Relaxed structures from a DFT study of these cases:
- MoOF4 adsorbed on a full inhibitor layer of acetic acid (bound by AcOH + NH2* → C2H3O2* + NH3; 4.3 per nm²) on amorphous Si3N4 with 4.3 NH2 and 4.3 NH per nm²
- the reaction MoOF4 → MoOF3* + F* at a full inhibitor layer of acetic acid (bound by AcOH + NH2* → C2H3O2* + NH3; 4.3 per nm²) on amorphous Si3N4 with 4.3 NH2 and 4.3 NH per nm²
- the reaction N-H* + MoOF4 → N-MoOF3* + HF at a full inhibitor layer of acetic acid (bound by AcOH + NH2* → C2H3O2* + NH3; 4.3 per nm²) on amorphous Si3N4 with 4.3 NH2 and 4.3 NH per nm²
- the reaction [C2H3O2]* + MoOF4 → F* + [C2H3O2]MoOF3 at a full inhibitor layer of acetic acid (bound by AcOH + NH2* → C2H3O2* + NH3; 4.3 per nm²) on amorphous Si3N4 with 4.3 NH2 and 4.3 NH per nm²
- MoOF4 adsorbed on a full inhibitor layer of acetic acid (bound by AcOH + NH2* → C2H3O2* + NH3; 4.3 per nm²), less one molecule per cell, on amorphous Si3N4 with 4.3 NH2 and 4.3 NH per nm²
- the reaction MoOF4 → MoOF3* + F* at a full inhibitor layer of acetic acid (bound by AcOH + NH2* → C2H3O2* + NH3; 4.3 per nm²), less one molecule per cell, on amorphous Si3N4 with 4.3 NH2 and 4.3 NH per nm²
- the reaction N-H* + MoOF4 → N-MoOF3* + HF at a full inhibitor layer of acetic acid (bound by AcOH + NH2* → C2H3O2* + NH3; 4.3 per nm²), less one molecule per cell, on amorphous Si3N4 with 4.3 NH2 and 4.3 NH per nm²
- the reaction [C2H3O2]* + MoOF4 → F* + [C2H3O2]MoOF3 at a full inhibitor layer of acetic acid (bound by AcOH + NH2* → C2H3O2* + NH3; 4.3 per nm²), less one molecule per cell, on amorphous Si3N4 with 4.3 NH2 and 4.3 NH per nm²

They can include metastable forms and reference structures, such as a clean host or a free molecule. Learned potentials proposed many of the starting structures, and made any amorphous part.

A slab (C10F4H33MoN41O11Si31), relaxed in r2SCAN+rVV10 with the first 39 atoms held:
131
Lattice="10.7284 0 0 0.5929 10.8538 0 0 0 25" pbc="T T F"
H 2.188 4.547 6
H 5.754 2.33 6.18
H 10.494 4.261 6.169
H 3.997 7.335 6.398
H 6.981 8.052 6.418
H 3.483 2.948 6.589
H 6.258 10.457 6.727
H 5.228 4.859 6.786
Si 1.007 4.577 6.898
H 1.956 8.568 7.009
H 10.335 1.802 7.179
N 3.734 6.919 7.282
Si 5.192 1.868 7.478
N 3.711 2.662 7.536
N 8.811 6.255 7.483
H 2.967 10.382 7.474
N 5.474 0.144 7.553
H 8.732 0.884 7.606
H 11.187 8.916 7.608
N 0.959 6.191 7.706
Si 7.428 7.49 7.714
N 8.138 0.096 7.828
Si 4.791 5.75 7.882
Si 2.231 7.385 7.867
N 10.335 8.554 8.019
N 1.193 3.546 8.275
Si 10.277 6.88 8.401
N 3.258 10.443 8.433
Si 10.619 2.415 8.501
N 6.178 6.616 8.522
Si 6.697 0.455 8.707
N 6.376 2.136 8.839
Si 2.889 3.427 8.774
Si 9.291 9.658 8.783
Si 8.696 4.95 8.914
N 7.897 8.588 8.904
N 9.094 3.269 8.985
N 3.942 4.813 9.137
N 2.371 7.853 9.543
Si 2.263 0.796 9.617
N 0.54 1.146 9.575
Si 3.484 9.26 9.636
Si 7.492 3.037 9.833
N 9.799 5.957 9.787
N 7.268 4.741 9.879
N 3.08 2.268 9.994
N 4.98 8.638 10.025
Si 6.638 8.916 10.036
Si 6.417 6.198 10.214
N 7.107 10.529 10.338
N 9.644 10.524 10.315
Si 3.925 5.096 10.828
N 3.423 10.563 10.807
Si 10.525 0.258 10.903
Si 1.959 7.073 11.107
N 7.05 7.581 11.08
N 5.006 6.294 11.233
N 2.292 5.34 11.274
Si 10.026 5.749 11.448
N 7.777 2.49 11.472
Si 8.424 10.315 11.511
Si 3.668 2.461 11.608
N 4.656 3.806 11.638
Si 4.697 7.942 11.64
N 0.967 9.676 11.605
N 11.101 7.055 11.747
N 10.505 4.101 11.821
N 3.031 7.998 12.143
N 4.753 1.269 12.162
N 10.481 1.358 12.293
Si 9.427 2.748 12.257
Si 1.438 4.237 12.334
Si 4.387 10.712 12.252
Si 10.64 8.572 12.439
N 8.961 8.849 12.364
Si 6.447 1.727 12.509
N 8.69 5.987 12.494
Si 7.937 7.495 12.504
N 2.224 2.707 12.564
H 4.899 4.122 12.574
N 5.273 9.282 12.602
Si 2.141 9.368 12.845
N 7.364 0.358 12.869
Si 1.292 1.393 13.214
N 2.945 10.843 13.304
H 8.786 5.494 13.373
H 5.617 9.172 13.546
O 6.275 2.748 13.839
O 9.06 3.195 13.841
H 7.994 10.771 13.777
O 1.281 4.965 13.853
O 6.966 7.545 13.88
N 0.867 8.818 13.862
O 3.474 5.272 14.193
C 2.324 5.41 14.562
O 0.847 1.806 14.746
H 0.885 8.247 14.691
C 5.623 2.287 14.943
O 5.262 1.137 15.039
C 8.973 2.681 15.05
C 7.444 7.291 15.118
O 8.753 1.487 15.233
O 8.608 7.029 15.32
H 4.713 4.087 15.556
H 8.833 4.666 15.829
C 1.939 6.084 15.841
F 7.959 10.141 15.765
C 1.605 1.921 15.881
H 0.871 6.291 15.889
H 5.528 6.738 15.856
H 3.106 0.454 15.959
C 5.411 3.352 15.964
H 2.522 6.999 15.955
C 9.183 3.68 16.131
H 6.35 3.869 16.165
C 6.371 7.366 16.155
H 6.011 8.396 16.214
F 10.502 10.055 16.199
H 2.069 10.665 16.21
H 10.267 3.753 16.279
C 2.139 0.643 16.434
O 1.767 3.005 16.377
H 2.2 5.412 16.66
H 5.015 2.917 16.875
Mo 8.503 0.068 17.026
H 8.73 3.355 17.062
H 6.761 7.062 17.122
F 7.209 1.348 17.411
H 2.29 0.758 17.505
F 9.779 1.201 17.765
O 8.83 9.902 18.31

A slab (C10F4H33MoN41O11Si31), relaxed in r2SCAN+rVV10 with the first 39 atoms held:
131
Lattice="10.7284 0 0 0.5929 10.8538 0 0 0 25" pbc="T T F"
H 2.188 4.547 6
H 5.754 2.33 6.18
H 10.494 4.261 6.169
H 3.997 7.335 6.398
H 6.981 8.052 6.418
H 3.483 2.948 6.589
H 6.258 10.457 6.727
H 5.228 4.859 6.786
Si 1.007 4.577 6.898
H 1.956 8.568 7.009
H 10.335 1.802 7.179
N 3.734 6.919 7.282
Si 5.192 1.868 7.478
N 3.711 2.662 7.536
N 8.811 6.255 7.483
H 2.967 10.382 7.474
N 5.474 0.144 7.553
H 8.732 0.884 7.606
H 11.187 8.916 7.608
N 0.959 6.191 7.706
Si 7.428 7.49 7.714
N 8.138 0.096 7.828
Si 4.791 5.75 7.882
Si 2.231 7.385 7.867
N 10.335 8.554 8.019
N 1.193 3.546 8.275
Si 10.277 6.88 8.401
N 3.258 10.443 8.433
Si 10.619 2.415 8.501
N 6.178 6.616 8.522
Si 6.697 0.455 8.707
N 6.376 2.136 8.839
Si 2.889 3.427 8.774
Si 9.291 9.658 8.783
Si 8.696 4.95 8.914
N 7.897 8.588 8.904
N 9.094 3.269 8.985
N 3.942 4.813 9.137
N 2.371 7.853 9.543
Si 2.263 0.796 9.617
N 0.54 1.146 9.575
Si 3.484 9.26 9.636
Si 7.492 3.037 9.834
N 9.799 5.956 9.787
N 7.269 4.741 9.88
N 3.08 2.268 9.994
N 4.98 8.637 10.025
Si 6.637 8.916 10.036
Si 6.417 6.198 10.214
N 7.107 10.529 10.337
N 9.644 10.523 10.316
Si 3.925 5.096 10.829
N 3.422 10.562 10.806
Si 10.524 0.259 10.903
Si 1.959 7.072 11.106
N 7.051 7.58 11.079
N 5.006 6.294 11.234
N 2.292 5.339 11.273
Si 10.026 5.749 11.448
N 7.777 2.49 11.474
Si 8.423 10.314 11.511
Si 3.667 2.461 11.608
N 4.656 3.806 11.638
Si 4.696 7.942 11.64
N 0.967 9.677 11.605
N 11.101 7.055 11.745
N 10.505 4.102 11.826
N 3.031 7.997 12.143
N 4.752 1.269 12.162
N 10.481 1.358 12.294
Si 9.428 2.748 12.26
Si 1.439 4.238 12.335
Si 4.387 10.713 12.251
Si 10.639 8.572 12.437
N 8.96 8.85 12.365
Si 6.446 1.727 12.51
N 8.692 5.989 12.497
Si 7.936 7.496 12.503
N 2.224 2.707 12.565
H 4.898 4.121 12.574
N 5.273 9.283 12.601
Si 2.14 9.367 12.844
N 7.361 0.357 12.869
Si 1.292 1.393 13.215
N 2.946 10.842 13.303
H 8.791 5.503 13.38
H 5.621 9.173 13.543
O 6.276 2.749 13.839
O 9.063 3.188 13.846
H 7.993 10.771 13.777
O 1.291 4.971 13.853
O 6.959 7.546 13.874
N 0.864 8.818 13.861
O 3.488 5.27 14.18
C 2.341 5.407 14.558
H 0.881 8.243 14.687
O 0.852 1.794 14.751
C 5.622 2.289 14.945
O 5.251 1.143 15.04
C 8.977 2.668 15.054
C 7.405 7.262 15.117
O 8.751 1.475 15.233
O 8.556 6.967 15.34
H 4.772 4.123 15.549
H 8.813 4.643 15.848
C 1.969 6.078 15.844
H 5.456 6.756 15.802
F 7.943 10.129 15.756
H 3.015 0.357 15.886
C 1.628 1.934 15.873
H 0.896 6.227 15.933
H 2.503 7.027 15.918
C 5.425 3.354 15.969
C 9.195 3.664 16.136
C 6.312 7.349 16.132
H 6.38 3.824 16.204
H 5.986 8.39 16.203
F 10.482 10.027 16.203
O 1.823 3.03 16.329
H 10.28 3.764 16.255
H 1.979 10.73 16.372
C 2.135 0.661 16.458
H 2.306 5.438 16.66
H 4.984 2.927 16.864
Mo 8.485 0.051 17.023
H 8.773 3.324 17.077
H 6.67 7.015 17.102
F 7.198 1.339 17.404
H 2.422 0.83 17.493
F 9.77 1.173 17.768
O 8.799 9.888 18.306

A slab (C10H33N41O10Si31), relaxed in r2SCAN+rVV10 with the first 39 atoms held:
125
Lattice="10.7284 0 0 0.5929 10.8538 0 0 0 25" pbc="T T F"
H 2.188 4.547 6
H 5.754 2.33 6.18
H 10.494 4.261 6.169
H 3.997 7.335 6.398
H 6.981 8.052 6.418
H 3.483 2.948 6.589
H 6.258 10.457 6.727
H 5.228 4.859 6.786
Si 1.007 4.577 6.898
H 1.956 8.568 7.009
H 10.335 1.802 7.179
N 3.734 6.919 7.282
Si 5.192 1.868 7.478
N 3.711 2.662 7.536
N 8.811 6.255 7.483
H 2.967 10.382 7.474
N 5.474 0.144 7.553
H 8.732 0.884 7.606
H 11.187 8.916 7.608
N 0.959 6.191 7.706
Si 7.428 7.49 7.714
N 8.138 0.096 7.828
Si 4.791 5.75 7.882
Si 2.231 7.385 7.867
N 10.335 8.554 8.019
N 1.193 3.546 8.275
Si 10.277 6.88 8.401
N 3.258 10.443 8.433
Si 10.619 2.415 8.501
N 6.178 6.616 8.522
Si 6.697 0.455 8.707
N 6.376 2.136 8.839
Si 2.889 3.427 8.774
Si 9.291 9.658 8.783
Si 8.696 4.95 8.914
N 7.897 8.588 8.904
N 9.094 3.269 8.985
N 3.942 4.813 9.137
N 2.371 7.853 9.543
Si 2.261 0.794 9.617
N 0.538 1.145 9.575
Si 3.484 9.259 9.635
Si 7.493 3.037 9.84
N 9.796 5.962 9.791
N 7.269 4.744 9.88
N 3.081 2.264 9.99
N 4.978 8.627 10.012
Si 6.632 8.919 10.031
Si 6.418 6.2 10.214
N 7.104 10.529 10.342
N 9.642 10.514 10.315
Si 3.932 5.091 10.83
N 3.42 10.559 10.807
Si 10.516 0.263 10.903
Si 1.97 7.067 11.102
N 7.039 7.591 11.087
N 5.01 6.288 11.239
N 2.299 5.335 11.273
N 7.775 2.505 11.481
Si 10.031 5.747 11.453
Si 8.42 10.298 11.512
Si 3.668 2.456 11.602
N 4.66 3.798 11.634
Si 4.71 7.941 11.638
N 0.964 9.687 11.619
N 0.387 7.048 11.747
N 10.51 4.104 11.822
N 3.037 7.997 12.137
N 4.75 1.263 12.155
N 10.468 1.359 12.29
Si 9.421 2.763 12.281
Si 1.441 4.232 12.327
Si 4.382 10.711 12.255
Si 10.653 8.562 12.431
N 8.978 8.834 12.354
Si 6.442 1.716 12.5
N 8.709 5.996 12.512
Si 7.945 7.491 12.502
N 2.22 2.701 12.551
H 4.908 4.104 12.572
N 5.246 9.282 12.607
Si 2.147 9.363 12.843
N 7.287 0.296 12.864
Si 1.285 1.392 13.197
N 2.938 10.844 13.303
H 8.71 5.462 13.376
H 5.831 9.254 13.427
H 7.771 0.237 13.755
O 6.28 2.719 13.836
O 9.084 3.165 13.862
O 1.306 4.946 13.859
O 6.983 7.6 13.87
N 0.876 8.791 13.876
O 3.504 5.251 14.175
C 2.359 5.362 14.565
H 0.975 8.093 14.597
O 0.858 1.769 14.742
C 5.654 2.268 14.963
C 9.002 2.521 15.049
C 6.968 6.894 15.019
O 5.257 1.133 15.076
O 8.631 1.379 15.165
O 7.815 6.084 15.307
H 4.884 6.906 15.312
H 4.859 4.116 15.596
C 1.67 1.823 15.84
C 1.991 5.983 15.879
C 5.776 7.237 15.852
H 2.682 0.001 15.98
C 5.521 3.341 15.99
H 10.405 3.782 16.008
H 0.922 6.167 15.959
H 2.555 6.906 16.017
H 5.71 8.318 15.985
O 2.132 2.869 16.21
C 9.397 3.407 16.184
H 6.49 3.807 16.171
H 8.739 4.275 16.217
H 1.571 10.74 16.422
C 1.87 0.505 16.511
H 2.287 5.287 16.665
H 5.83 6.735 16.814
H 5.102 2.927 16.902
H 9.352 2.851 17.117
H 2.161 0.655 17.547

A slab (C10H33N41O10Si31), relaxed in r2SCAN+rVV10 with the first 39 atoms held:
125
Lattice="10.7284 0 0 0.5929 10.8538 0 0 0 25" pbc="T T F"
H 2.188 4.547 6
H 5.754 2.33 6.18
H 10.494 4.261 6.169
H 3.997 7.335 6.398
H 6.981 8.052 6.418
H 3.483 2.948 6.589
H 6.258 10.457 6.727
H 5.228 4.859 6.786
Si 1.007 4.577 6.898
H 1.956 8.568 7.009
H 10.335 1.802 7.179
N 3.734 6.919 7.282
Si 5.192 1.868 7.478
N 3.711 2.662 7.536
N 8.811 6.255 7.483
H 2.967 10.382 7.474
N 5.474 0.144 7.553
H 8.732 0.884 7.606
H 11.187 8.916 7.608
N 0.959 6.191 7.706
Si 7.428 7.49 7.714
N 8.138 0.096 7.828
Si 4.791 5.75 7.882
Si 2.231 7.385 7.867
N 10.335 8.554 8.019
N 1.193 3.546 8.275
Si 10.277 6.88 8.401
N 3.258 10.443 8.433
Si 10.619 2.415 8.501
N 6.178 6.616 8.522
Si 6.697 0.455 8.707
N 6.376 2.136 8.839
Si 2.889 3.427 8.774
Si 9.291 9.658 8.783
Si 8.696 4.95 8.914
N 7.897 8.588 8.904
N 9.094 3.269 8.985
N 3.942 4.813 9.137
N 2.371 7.853 9.543
Si 2.26 0.793 9.617
N 0.537 1.142 9.573
Si 3.485 9.26 9.636
Si 7.493 3.038 9.837
N 9.796 5.962 9.789
N 7.269 4.744 9.878
N 3.081 2.263 9.989
N 4.978 8.63 10.017
Si 6.634 8.919 10.034
Si 6.419 6.199 10.212
N 7.105 10.529 10.345
N 9.643 10.506 10.316
Si 3.932 5.091 10.829
N 3.416 10.559 10.81
Si 10.515 0.26 10.902
Si 1.968 7.068 11.103
N 7.047 7.587 11.083
N 5.01 6.29 11.237
N 2.299 5.336 11.272
Si 10.031 5.747 11.45
N 7.775 2.502 11.473
Si 8.422 10.295 11.516
Si 3.669 2.455 11.602
N 4.659 3.798 11.633
Si 4.706 7.941 11.642
N 0.961 9.686 11.627
N 0.385 7.048 11.749
N 10.51 4.104 11.818
N 3.035 7.995 12.141
N 4.749 1.264 12.162
N 10.465 1.361 12.282
Si 9.418 2.762 12.274
Si 1.44 4.23 12.321
Si 4.38 10.712 12.259
Si 10.651 8.559 12.439
N 8.974 8.833 12.37
Si 6.444 1.719 12.5
N 2.217 2.698 12.545
N 8.706 5.991 12.509
Si 7.941 7.486 12.503
H 4.908 4.102 12.572
N 5.252 9.283 12.604
Si 2.145 9.362 12.848
N 7.302 0.306 12.864
Si 1.281 1.392 13.191
N 2.937 10.843 13.311
H 8.745 5.471 13.38
H 5.791 9.241 13.455
H 7.739 0.205 13.773
O 6.284 2.732 13.826
O 9.08 3.175 13.851
O 1.314 4.936 13.86
O 6.949 7.559 13.855
N 0.878 8.785 13.882
O 3.515 5.233 14.177
C 2.371 5.337 14.57
H 0.975 8.087 14.604
O 0.815 1.742 14.73
C 5.714 2.257 14.973
O 5.36 1.111 15.096
C 9.008 2.567 15.058
C 7.068 6.954 15.054
O 8.609 1.441 15.218
O 8.047 6.324 15.379
H 5.029 6.58 15.407
H 4.779 3.999 15.685
C 1.594 1.783 15.849
H 10.454 3.845 15.928
C 2.004 5.923 15.9
C 5.841 7.141 15.883
H 5.552 8.193 15.896
C 5.579 3.326 16.004
H 0.943 6.159 15.965
O 2.273 2.74 16.107
H 6.494 3.915 16.068
H 2.612 6.807 16.092
H 2.478 10.579 16.125
C 9.451 3.482 16.154
H 8.805 4.361 16.186
C 1.443 0.555 16.682
H 2.244 5.177 16.66
H 0.383 0.324 16.802
H 6.007 6.776 16.893
H 5.321 2.885 16.962
H 9.433 2.958 17.106
H 1.94 0.674 17.64

A slab (C10F4H33MoN41O11Si31), relaxed in r2SCAN+rVV10 with the first 39 atoms held:
131
Lattice="10.7284 0 0 0.5929 10.8538 0 0 0 25" pbc="T T F"
H 2.188 4.547 6
H 5.754 2.33 6.18
H 10.494 4.261 6.169
H 3.997 7.335 6.398
H 6.981 8.052 6.418
H 3.483 2.948 6.589
H 6.258 10.457 6.727
H 5.228 4.859 6.786
Si 1.007 4.577 6.898
H 1.956 8.568 7.009
H 10.335 1.802 7.179
N 3.734 6.919 7.282
Si 5.192 1.868 7.478
N 3.711 2.662 7.536
N 8.811 6.255 7.483
H 2.967 10.382 7.474
N 5.474 0.144 7.553
H 8.732 0.884 7.606
H 11.187 8.916 7.608
N 0.959 6.191 7.706
Si 7.428 7.49 7.714
N 8.138 0.096 7.828
Si 4.791 5.75 7.882
Si 2.231 7.385 7.867
N 10.335 8.554 8.019
N 1.193 3.546 8.275
Si 10.277 6.88 8.401
N 3.258 10.443 8.433
Si 10.619 2.415 8.501
N 6.178 6.616 8.522
Si 6.697 0.455 8.707
N 6.376 2.136 8.839
Si 2.889 3.427 8.774
Si 9.291 9.658 8.783
Si 8.696 4.95 8.914
N 7.897 8.588 8.904
N 9.094 3.269 8.985
N 3.942 4.813 9.137
N 2.371 7.853 9.543
Si 2.272 0.798 9.618
N 0.551 1.153 9.571
Si 3.484 9.263 9.638
Si 7.488 3.035 9.842
N 9.797 5.966 9.792
N 7.271 4.744 9.884
N 3.1 2.262 9.985
N 4.978 8.641 10.026
Si 6.636 8.919 10.038
Si 6.416 6.2 10.218
N 7.109 10.532 10.334
N 9.652 10.536 10.301
Si 3.932 5.077 10.833
N 3.419 10.561 10.815
Si 10.523 0.282 10.891
Si 1.975 7.044 11.089
N 7.022 7.591 11.098
N 4.997 6.288 11.231
N 2.289 5.315 11.262
N 7.762 2.481 11.474
Si 10.015 5.74 11.459
Si 8.428 10.329 11.495
Si 3.678 2.442 11.608
N 4.66 3.791 11.643
Si 4.708 7.939 11.64
N 0.973 9.683 11.585
N 0.393 7.041 11.745
N 10.497 4.095 11.809
N 3.025 7.98 12.127
N 4.752 1.249 12.171
N 10.467 1.35 12.288
Si 9.403 2.744 12.285
Si 1.427 4.199 12.299
Si 10.631 8.567 12.331
N 8.977 8.842 12.288
Si 4.389 10.7 12.273
Si 6.451 1.707 12.543
N 2.206 2.674 12.518
N 8.704 6.02 12.509
Si 7.929 7.512 12.521
H 4.953 4.091 12.571
N 5.266 9.269 12.618
Si 2.164 9.35 12.802
N 7.387 0.341 12.869
Si 1.281 1.384 13.206
H 8.557 5.377 13.279
N 2.917 10.817 13.314
H 5.486 9.122 13.597
O 9.04 3.226 13.818
N 0.854 8.739 13.85
H 8.078 10.786 13.789
O 6.245 2.698 13.871
O 1.327 4.815 13.891
O 7.18 7.759 13.981
O 3.469 5.4 14.053
C 2.363 5.26 14.573
H 4.12 6.66 14.577
O 0.752 1.722 14.743
O 6.839 5.683 14.753
F 4.384 7.544 14.886
O 5.477 0.934 15.04
C 5.728 2.112 15
C 6.948 6.865 14.974
C 8.905 2.762 15.089
F 10.084 7.003 15.237
O 8.574 1.641 15.355
O 9.408 9.568 15.513
O 2.693 2.46 15.592
Mo 10.842 8.716 15.575
C 1.577 2.04 15.772
H 5.029 3.967 15.756
H 10.186 4.257 15.872
H 8.487 4.667 15.905
C 2.113 5.571 16.008
C 5.557 3.084 16.115
C 9.194 3.851 16.07
F 1.382 9.968 16.134
H 1.056 5.648 16.24
H 2.634 6.488 16.285
C 6.898 7.499 16.322
H 6.564 8.532 16.266
H 6.541 3.417 16.447
H 2.561 4.756 16.584
H 7.912 7.49 16.729
H 5.019 2.607 16.926
H 10.657 1.5 17.049
H 6.251 6.914 16.972
C 0.956 1.844 17.118
H 9.117 3.478 17.087
F 0.473 7.969 17.265
H 1.553 1.102 17.648
H 1.021 2.779 17.678

A slab (C10F3H32MoN41O11Si31), relaxed in r2SCAN+rVV10 with the first 39 atoms held:
129
Lattice="10.7284 0 0 0.5929 10.8538 0 0 0 25" pbc="T T F"
H 2.188 4.547 6
H 5.754 2.33 6.18
H 10.494 4.261 6.169
H 3.997 7.335 6.398
H 6.981 8.052 6.418
H 3.483 2.948 6.589
H 6.258 10.457 6.727
H 5.228 4.859 6.786
Si 1.007 4.577 6.898
H 1.956 8.568 7.009
H 10.335 1.802 7.179
N 3.734 6.919 7.282
Si 5.192 1.868 7.478
N 3.711 2.662 7.536
N 8.811 6.255 7.483
H 2.967 10.382 7.474
N 5.474 0.144 7.553
H 8.732 0.884 7.606
H 11.187 8.916 7.608
N 0.959 6.191 7.706
Si 7.428 7.49 7.714
N 8.138 0.096 7.828
Si 4.791 5.75 7.882
Si 2.231 7.385 7.867
N 10.335 8.554 8.019
N 1.193 3.546 8.275
Si 10.277 6.88 8.401
N 3.258 10.443 8.433
Si 10.619 2.415 8.501
N 6.178 6.616 8.522
Si 6.697 0.455 8.707
N 6.376 2.136 8.839
Si 2.889 3.427 8.774
Si 9.291 9.658 8.783
Si 8.696 4.95 8.914
N 7.897 8.588 8.904
N 9.094 3.269 8.985
N 3.942 4.813 9.137
N 2.371 7.853 9.543
Si 2.267 0.794 9.62
N 0.544 1.151 9.572
Si 3.483 9.261 9.635
Si 7.488 3.036 9.844
N 9.797 5.965 9.793
N 7.27 4.745 9.881
N 3.093 2.259 9.985
N 4.975 8.631 10.01
Si 6.629 8.923 10.028
Si 6.415 6.199 10.214
N 7.104 10.532 10.337
N 9.645 10.526 10.306
Si 3.935 5.075 10.833
N 3.413 10.555 10.818
Si 10.514 0.284 10.893
Si 1.982 7.045 11.09
N 7.013 7.6 11.096
N 5.004 6.283 11.234
N 2.296 5.32 11.259
N 7.766 2.488 11.477
Si 10.025 5.736 11.458
Si 8.42 10.319 11.5
Si 3.672 2.444 11.606
N 4.666 3.785 11.634
Si 4.721 7.937 11.636
N 0.965 9.685 11.586
N 0.395 7.043 11.74
N 10.513 4.102 11.827
N 3.033 7.987 12.129
N 4.745 1.25 12.173
N 10.459 1.353 12.29
Si 9.409 2.758 12.286
Si 1.446 4.219 12.327
Si 10.631 8.562 12.336
N 8.974 8.836 12.311
Si 4.373 10.708 12.279
Si 6.442 1.714 12.535
N 2.207 2.677 12.526
N 8.7 6.004 12.498
Si 7.936 7.496 12.505
H 4.915 4.092 12.574
N 5.227 9.273 12.627
Si 2.157 9.357 12.797
N 7.334 0.314 12.866
Si 1.275 1.393 13.21
H 8.605 5.413 13.318
N 2.904 10.824 13.315
H 5.849 9.258 13.422
H 7.606 0.045 13.803
O 9.048 3.222 13.826
N 0.855 8.736 13.849
O 6.254 2.703 13.863
O 1.396 4.878 13.884
O 7.065 7.708 13.906
O 3.609 5.245 14.04
C 2.509 5.233 14.551
O 0.744 1.709 14.751
O 7.026 5.679 14.874
C 6.671 6.828 14.864
O 5.446 0.966 15.05
C 5.718 2.139 14.997
C 8.925 2.737 15.088
F 10.1 6.94 15.176
O 8.552 1.623 15.335
H 4.858 7.805 15.339
O 9.41 9.51 15.536
O 2.66 2.463 15.648
Mo 10.832 8.637 15.573
H 5.009 3.998 15.711
C 1.556 2.007 15.8
H 10.304 4.13 15.888
H 8.641 4.654 15.943
C 5.766 7.48 15.854
C 2.266 5.608 15.978
C 5.552 3.133 16.091
C 9.287 3.788 16.086
H 1.211 5.637 16.232
H 2.726 6.576 16.184
F 1.419 9.836 16.159
H 6.242 8.375 16.259
H 6.535 3.487 16.403
H 2.776 4.87 16.601
H 5.511 6.782 16.646
H 5.025 2.671 16.919
H 10.629 1.403 17.042
C 0.933 1.729 17.131
H 9.195 3.402 17.098
F 11.155 7.874 17.262
H 1.516 0.94 17.607
H 1.013 2.621 17.752

A slab (C10H33N41O10Si31), relaxed in r2SCAN+rVV10 with the first 39 atoms held:
125
Lattice="10.7284 0 0 0.5929 10.8538 0 0 0 25" pbc="T T F"
H 2.188 4.547 6
H 5.754 2.33 6.18
H 10.494 4.261 6.169
H 3.997 7.335 6.398
H 6.981 8.052 6.418
H 3.483 2.948 6.589
H 6.258 10.457 6.727
H 5.228 4.859 6.786
Si 1.007 4.577 6.898
H 1.956 8.568 7.009
H 10.335 1.802 7.179
N 3.734 6.919 7.282
Si 5.192 1.868 7.478
N 3.711 2.662 7.536
N 8.811 6.255 7.483
H 2.967 10.382 7.474
N 5.474 0.144 7.553
H 8.732 0.884 7.606
H 11.187 8.916 7.608
N 0.959 6.191 7.706
Si 7.428 7.49 7.714
N 8.138 0.096 7.828
Si 4.791 5.75 7.882
Si 2.231 7.385 7.867
N 10.335 8.554 8.019
N 1.193 3.546 8.275
Si 10.277 6.88 8.401
N 3.258 10.443 8.433
Si 10.619 2.415 8.501
N 6.178 6.616 8.522
Si 6.697 0.455 8.707
N 6.376 2.136 8.839
Si 2.889 3.427 8.774
Si 9.291 9.658 8.783
Si 8.696 4.95 8.914
N 7.897 8.588 8.904
N 9.094 3.269 8.985
N 3.942 4.813 9.137
N 2.371 7.853 9.543
Si 2.26 0.793 9.617
N 0.536 1.142 9.573
Si 3.485 9.26 9.636
Si 7.493 3.038 9.836
N 9.797 5.962 9.789
N 7.269 4.743 9.877
N 3.081 2.263 9.989
N 4.978 8.631 10.018
Si 6.634 8.918 10.034
Si 6.419 6.199 10.212
N 7.105 10.529 10.345
N 9.642 10.504 10.317
Si 3.931 5.092 10.829
N 3.416 10.559 10.81
Si 10.514 0.26 10.902
Si 1.967 7.068 11.103
N 7.049 7.585 11.082
N 5.01 6.291 11.236
N 2.298 5.336 11.272
Si 10.031 5.747 11.449
N 7.775 2.503 11.473
Si 8.421 10.295 11.518
Si 3.668 2.455 11.602
N 4.658 3.799 11.635
Si 4.705 7.941 11.641
N 0.96 9.686 11.628
N 11.112 7.049 11.749
N 10.51 4.105 11.817
N 3.035 7.996 12.141
N 4.749 1.265 12.163
N 10.465 1.361 12.282
Si 9.418 2.763 12.273
Si 1.44 4.23 12.321
Si 4.381 10.712 12.259
Si 10.649 8.56 12.441
N 8.971 8.833 12.374
Si 6.444 1.721 12.5
N 2.216 2.698 12.545
N 8.706 5.989 12.508
Si 7.939 7.485 12.504
H 4.899 4.105 12.575
N 5.255 9.283 12.603
Si 2.144 9.362 12.849
N 7.304 0.31 12.864
Si 1.28 1.391 13.19
N 2.938 10.843 13.311
H 8.751 5.471 13.379
H 5.769 9.232 13.469
H 7.729 0.197 13.777
O 6.284 2.737 13.827
O 9.081 3.178 13.85
O 1.314 4.935 13.86
O 6.942 7.543 13.854
N 0.877 8.786 13.883
O 3.516 5.226 14.177
C 2.372 5.332 14.571
H 0.972 8.091 14.608
O 0.812 1.738 14.73
C 5.718 2.26 14.974
O 5.364 1.114 15.097
C 9.008 2.576 15.06
C 7.09 6.95 15.057
O 8.604 1.453 15.227
O 8.098 6.369 15.383
H 5.063 6.495 15.405
H 4.781 3.996 15.699
C 1.597 1.785 15.845
H 10.463 3.846 15.928
C 2.006 5.915 15.902
C 5.855 7.08 15.886
H 5.527 8.121 15.911
C 5.588 3.327 16.008
H 0.95 6.175 15.957
O 2.288 2.738 16.088
H 6.501 3.92 16.064
H 2.635 6.78 16.111
H 2.405 10.572 16.132
C 9.454 3.497 16.15
H 8.819 4.384 16.17
C 1.432 0.573 16.697
H 2.216 5.153 16.656
H 0.369 0.39 16.864
H 6.037 6.711 16.892
H 5.343 2.883 16.968
H 9.424 2.982 17.108
H 1.972 0.682 17.632
